Relaxed structures: Pnna BiTaO4(010) on R-3m Ba3V2O8(0001)

2 cells of BiTaO4(010) on 2 of Ba3V2O8(0001), with [100] along [1-210]; the film is strained by +2.1% and +0.4% in the plane and −0.7% along its normal. The learned potential PET-MAD placed the film on the substrate, for up to three pairs of terminations. DFT then relaxed up to 6 Å on each side of the interface, with the rest of the substrate held and the rest of the film rigid, and the same atoms of each slab alone.

The interface (18 Ba, 16 Bi, 112 O, 16 Ta and 12 V atoms), relaxed in r2SCAN+rVV10:
174
Lattice="5.7508 0 0 0 9.9606 0 0 0 57.6" pbc="T T F"
Ba 2.881 4.979 7.087
Ba 0.006 9.959 7.087
O 2.853 0.064 7.535
O 4.268 2.442 7.545
O 1.503 2.477 7.549
O 5.729 5.044 7.535
O 1.392 7.423 7.545
O 4.378 7.457 7.549
V 2.876 1.658 8.137
V 0.001 6.638 8.137
Ba 0.001 3.327 9.626
O 2.874 4.974 9.553
Ba 2.877 8.307 9.626
O 5.75 9.954 9.553
O 2.877 1.642 9.849
O 0.001 6.622 9.849
V 0 0 11.264
V 2.875 4.98 11.264
O 0 1.615 11.83
O 1.476 4.173 11.83
O 4.274 4.173 11.83
O 2.875 6.596 11.83
O 1.399 9.153 11.83
O 4.352 9.153 11.83
Ba 2.875 1.66 12.405
Ba 0 6.64 12.405
Ba 0 3.32 14.036
Ba 2.875 8.3 14.036
O 1.399 0.808 14.611
O 4.352 0.808 14.611
O 2.875 3.365 14.611
O 1.476 5.788 14.611
O 4.274 5.788 14.611
O 0 8.345 14.611
V 0 0 15.194
V 2.875 4.98 15.194
O 0 3.32 16.639
O 2.875 8.3 16.639
Ba 2.875 1.66 16.768
Ba 0 6.64 16.768
O 0 0 16.897
O 2.875 4.98 16.897
V 0 3.32 18.342
V 2.875 8.3 18.342
O 1.399 2.512 18.926
O 4.352 2.512 18.926
O 0 4.936 18.926
O 1.476 7.493 18.926
O 4.274 7.493 18.926
O 2.875 9.916 18.926
Ba 0 0 19.5
Ba 2.875 4.98 19.5
Ba 2.875 1.66 21.131
Ba 0 6.64 21.131
O 0 1.705 21.706
O 1.399 4.128 21.706
O 4.352 4.128 21.706
O 2.875 6.685 21.706
O 1.476 9.108 21.706
O 4.274 9.108 21.706
V 5.748 3.315 22.3
V 2.877 8.299 22.299
O 2.395 1.516 23.662
O 0.434 6.481 23.75
Ba 5.581 0.05 23.819
Ba 3.098 5.134 23.853
O 5.551 3.266 23.997
O 3.027 8.222 23.975
V 2.497 1.679 25.33
V 0.483 6.747 25.413
O 2.648 3.316 25.82
O 0.127 8.341 25.837
O 3.869 0.859 25.881
O 1.065 1.067 26.114
O 5.056 5.787 26.184
O 2.011 6.302 26.182
Ba 5.064 3.062 26.683
Ba 3.882 8.04 27.369
Bi 1.431 5.251 28.093
Bi 1.177 0.168 28.197
O 3.149 0.824 28.709
O 0.461 1.995 28.82
O 3.253 5.977 28.803
O 0.499 6.984 28.8
O 5.061 4.162 29.937
O 5.032 9.13 29.905
O 2.075 3.993 30.028
O 2.076 8.906 30.059
Ta 3.638 0.31 30.527
Ta 0.727 2.747 30.61
Ta 3.678 5.247 30.568
Ta 0.725 7.668 30.624
O 1.96 1.44 31.183
O 4.8 1.692 31.176
O 1.943 6.388 31.237
O 4.793 6.661 31.223
O 3.382 9.457 32.341
O 0.496 3.554 32.412
O 3.382 4.463 32.361
O 0.484 8.546 32.405
Bi 1.428 0.154 33.522
Bi 4.328 2.935 33.508
Bi 1.428 5.135 33.522
Bi 4.328 7.915 33.508
O 5.254 4.49 34.644
O 5.254 9.471 34.644
O 2.407 3.615 34.668
O 2.407 8.596 34.668
O 0.821 1.518 35.78
O 3.683 1.574 35.816
O 0.821 6.498 35.78
O 3.683 6.554 35.816
Ta 4.934 0.285 36.443
Ta 2.059 2.776 36.428
Ta 4.934 5.266 36.443
Ta 2.059 7.756 36.428
O 3.694 4.011 37.093
O 0.806 4.062 37.057
O 0.806 9.043 37.057
O 3.694 8.991 37.093
O 5.281 1.125 38.204
O 2.378 2.001 38.227
O 5.281 6.105 38.204
O 2.378 6.981 38.227
Bi 4.303 2.647 39.349
Bi 4.303 7.627 39.349
Bi 1.45 0.442 39.361
Bi 1.45 5.423 39.361
O 3.379 1.086 40.481
O 0.476 1.967 40.503
O 3.379 6.066 40.481
O 0.476 6.947 40.503
O 2.059 4.062 41.618
O 2.059 9.043 41.618
O 4.945 4.006 41.655
O 4.945 8.986 41.655
Ta 3.695 0.316 42.282
Ta 0.82 2.805 42.264
Ta 3.695 5.297 42.282
Ta 0.82 7.785 42.264
O 2.069 1.515 42.89
O 4.934 1.571 42.93
O 2.069 6.495 42.89
O 4.934 6.552 42.93
O 3.355 4.459 44.046
O 3.355 9.44 44.046
O 0.502 3.576 44.066
O 0.502 8.556 44.066
Bi 1.428 0.154 45.201
Bi 4.328 2.935 45.187
Bi 1.428 5.135 45.201
Bi 4.328 7.915 45.187
O 5.244 4.527 46.269
O 5.244 9.507 46.269
O 2.397 3.636 46.387
O 2.397 8.617 46.387
O 0.767 1.528 47.425
O 3.584 1.512 47.444
O 0.767 6.508 47.425
O 3.584 6.492 47.444
Ta 4.979 0.418 48.064
Ta 4.979 5.398 48.064
Ta 1.989 2.804 48.15
Ta 1.989 7.785 48.15
O 0.706 4.035 48.683
O 3.77 3.958 48.704
O 3.77 8.938 48.704
O 0.706 9.015 48.683
O 5.117 1.243 49.804
O 5.117 6.224 49.804
O 2.4 2.187 49.944
O 2.4 7.167 49.944
Bi 4.235 2.949 50.505
Bi 4.235 7.929 50.505

The strained slab of Pnna BiTaO4(010) alone (16 Bi, 64 O and 16 Ta atoms), relaxed in r2SCAN+rVV10:
96
Lattice="5.7508 0 0 0 9.9606 0 0 0 35.84" pbc="T T F"
Bi 1.331 0.102 6.864
Bi 1.331 5.082 6.864
O 3.227 0.894 7.325
O 3.226 5.873 7.326
O 0.549 1.903 7.458
O 0.549 6.883 7.459
O 5.121 4.174 8.514
O 5.121 9.154 8.514
O 2.003 4.059 8.601
O 2.003 9.04 8.601
Ta 3.715 0.299 9.085
Ta 3.715 5.279 9.085
Ta 0.721 2.671 9.223
Ta 0.721 7.651 9.223
O 2.076 1.534 9.817
O 4.866 1.658 9.82
O 2.076 6.514 9.817
O 4.866 6.638 9.82
O 3.357 4.443 10.864
O 3.357 9.423 10.864
O 0.481 3.558 11.004
O 0.481 8.538 11.004
Bi 1.403 0.167 12.087
Bi 4.304 2.947 12.073
Bi 1.403 5.147 12.087
Bi 4.304 7.928 12.073
O 2.382 3.628 13.232
O 5.229 4.503 13.209
O 2.382 8.608 13.232
O 5.229 9.483 13.209
O 0.796 1.53 14.344
O 0.796 6.511 14.344
O 3.658 1.587 14.38
O 3.658 6.567 14.38
Ta 4.909 0.298 15.007
Ta 2.034 2.788 14.993
Ta 4.909 5.279 15.007
Ta 2.034 7.769 14.993
O 0.781 4.075 15.622
O 0.781 9.055 15.622
O 3.669 4.024 15.657
O 3.669 9.004 15.657
O 5.256 1.137 16.768
O 2.353 2.013 16.792
O 5.256 6.117 16.768
O 2.353 6.994 16.792
Bi 1.425 0.455 17.925
Bi 4.279 2.659 17.913
Bi 1.425 5.435 17.925
Bi 4.279 7.64 17.913
O 3.354 1.098 19.046
O 3.354 6.079 19.046
O 0.451 1.98 19.067
O 0.451 6.96 19.067
O 4.921 4.019 20.219
O 2.034 4.075 20.183
O 4.921 8.999 20.219
O 2.034 9.056 20.183
Ta 3.671 0.329 20.847
Ta 0.795 2.818 20.829
Ta 3.671 5.309 20.847
Ta 0.795 7.798 20.829
O 2.044 1.527 21.455
O 4.91 1.584 21.494
O 2.044 6.508 21.455
O 4.91 6.564 21.494
O 0.477 3.588 22.631
O 3.33 4.472 22.61
O 0.477 8.569 22.631
O 3.33 9.452 22.61
Bi 1.403 0.167 23.766
Bi 4.304 2.947 23.752
Bi 1.403 5.147 23.766
Bi 4.304 7.928 23.752
O 5.219 4.54 24.833
O 5.219 9.52 24.833
O 2.372 3.649 24.952
O 2.372 8.629 24.952
O 0.742 1.54 25.99
O 3.559 1.524 26.009
O 0.742 6.521 25.99
O 3.559 6.505 26.009
Ta 4.954 0.43 26.629
Ta 4.954 5.411 26.629
Ta 1.964 2.817 26.715
Ta 1.964 7.797 26.715
O 0.681 4.048 27.248
O 0.681 9.028 27.248
O 3.745 3.97 27.268
O 3.745 8.951 27.268
O 5.092 1.256 28.369
O 5.092 6.236 28.369
O 2.375 2.199 28.509
O 2.375 7.18 28.509
Bi 4.21 2.961 29.069
Bi 4.21 7.942 29.069
